Relaxed point defects in ScNbZr2N4 (P63/mmc)

Each is one defect in a periodic cell, named by the atoms that it adds and removes. Nearby atoms may have rearranged, and its site needn't be the most stable one. Unless it was free, the lattice is the bulk crystal's, which may come from another functional.

One interstitial H atom (HN32Nb8Sc8Zr16), relaxed in r2SCAN with the lattice free:
65
Lattice="3.1534 5.4619 0 3.1534 -5.4619 0 0 0 -21.4334" pbc="T T T"
N 3.154 -3.651 -20.12
N 1.572 -0.911 -20.12
N 4.725 -0.917 -20.116
N 3.143 1.811 -20.12
Zr 3.146 -1.829 -18.833
Zr 1.572 0.904 -18.83
Zr 4.725 0.907 -18.833
Zr 3.151 3.633 -18.833
N 4.725 -2.708 -17.411
N 3.174 -0.021 -17.411
N 6.276 -0.021 -17.411
N 4.725 2.724 -17.401
Nb 3.11 -3.625 -16.069
Nb 1.572 -0.962 -16.069
Nb 4.725 -0.917 -16.069
H 1.572 0.904 -16.069
Nb 3.188 1.837 -16.069
N 4.725 -2.708 -14.726
N 3.174 -0.021 -14.726
N 6.276 -0.021 -14.726
N 4.725 2.724 -14.737
Zr 3.146 -1.829 -13.304
Zr 1.572 0.904 -13.308
Zr 4.725 0.907 -13.304
Zr 3.151 3.633 -13.304
N 3.154 -3.651 -12.017
N 1.572 -0.911 -12.017
N 4.725 -0.917 -12.022
N 3.143 1.811 -12.017
Sc 3.147 -0.006 -10.703
Sc 1.572 2.723 -10.703
Sc 4.725 2.724 -10.705
Sc 3.15 5.456 -10.703
N 3.149 -1.827 -9.358
N 1.572 0.904 -9.36
N 4.725 0.903 -9.358
N 3.148 3.635 -9.358
Zr 3.149 -3.648 -8.078
Zr 1.572 -0.916 -8.078
Zr 4.725 -0.917 -8.078
Zr 3.148 1.814 -8.078
N 4.725 -2.737 -6.668
N 3.149 -0.007 -6.668
N 6.302 -0.007 -6.668
N 4.725 2.724 -6.668
Nb 3.149 -1.827 -5.352
Nb 1.572 0.904 -5.352
Nb 4.725 0.904 -5.352
Nb 3.149 3.635 -5.352
N 4.725 -2.737 -4.036
N 3.149 -0.007 -4.036
N 6.302 -0.007 -4.036
N 4.725 2.724 -4.036
Zr 3.149 -3.648 -2.626
Zr 1.572 -0.916 -2.626
Zr 4.725 -0.917 -2.626
Zr 3.148 1.814 -2.626
N 3.149 -1.827 -1.346
N 1.572 0.904 -1.344
N 4.725 0.903 -1.346
N 3.148 3.635 -1.346
Sc 3.147 -0.006 -0.001
Sc 1.572 2.723 -0.001
Sc 4.725 2.724 0.001
Sc 3.15 5.456 -0.001
